Relaxed structures from a DFT study of the reaction SiH4* → SiH3* + H* on Mo(110) precovered with 7.1 F per nm²

They can include metastable forms and reference structures, such as a clean host or a free molecule. Learned potentials proposed many of the starting structures, and made any amorphous part.

A slab (F8Mo64), relaxed in rev-vdW-DF2 with the first 32 atoms held:
72
Lattice="10.9074 0 0 -3.6358 10.2836 0 0 0 22.5" pbc="T T F"
Mo 0 0 6
Mo 2.727 0 6
Mo 5.454 0 6
Mo 8.181 0 6
Mo -0.909 2.571 6
Mo 1.818 2.571 6
Mo 4.545 2.571 6
Mo 7.272 2.571 6
Mo -1.818 5.142 6
Mo 0.909 5.142 6
Mo 3.636 5.142 6
Mo 6.363 5.142 6
Mo -2.727 7.713 6
Mo 0 7.713 6
Mo 2.727 7.713 6
Mo 5.454 7.713 6
Mo 0.909 1.286 8.226
Mo 3.636 1.286 8.226
Mo 6.363 1.286 8.226
Mo 9.09 1.286 8.226
Mo 0 3.856 8.226
Mo 2.727 3.856 8.226
Mo 5.454 3.856 8.226
Mo 8.181 3.856 8.226
Mo -0.909 6.427 8.226
Mo 1.818 6.427 8.226
Mo 4.545 6.427 8.226
Mo 7.272 6.427 8.226
Mo -1.818 8.998 8.226
Mo 0.909 8.998 8.226
Mo 3.636 8.998 8.226
Mo 6.363 8.998 8.226
Mo 2.705 0.006 10.441
Mo 5.444 0.001 10.426
Mo 8.166 0.005 10.441
Mo 10.888 0.007 10.432
Mo -1.821 5.151 10.43
Mo -0.003 7.716 10.438
Mo 1.804 2.573 10.512
Mo 4.537 2.569 10.488
Mo 7.263 2.575 10.511
Mo 9.987 2.575 10.501
Mo 0.897 5.145 10.481
Mo 6.353 5.144 10.492
Mo 3.619 5.157 10.452
Mo 2.725 7.716 10.467
Mo 5.443 7.716 10.479
Mo 8.164 7.72 10.457
Mo 3.659 1.266 12.645
Mo 2.753 3.913 12.643
Mo 8.192 3.947 12.643
Mo 4.526 6.435 12.643
Mo 7.341 6.435 12.628
Mo -0.942 6.498 12.583
Mo -1.849 9.049 12.573
Mo 0.803 9.033 12.558
Mo 3.484 9.07 12.622
Mo 6.276 9.077 12.608
Mo 0.947 1.242 12.664
Mo 6.405 1.199 12.661
Mo 9.147 1.197 12.661
Mo -0.17 4.01 12.665
Mo 5.257 3.996 12.685
Mo 1.746 6.506 12.669
F 5.155 2.145 14.099
F -0.304 2.224 14.094
F 2.393 2.151 14.101
F 7.878 2.151 14.064
F 6.836 4.641 14.134
F 1.523 4.783 14.132
F 3.309 7.323 14.141
F 6.086 7.368 14.074
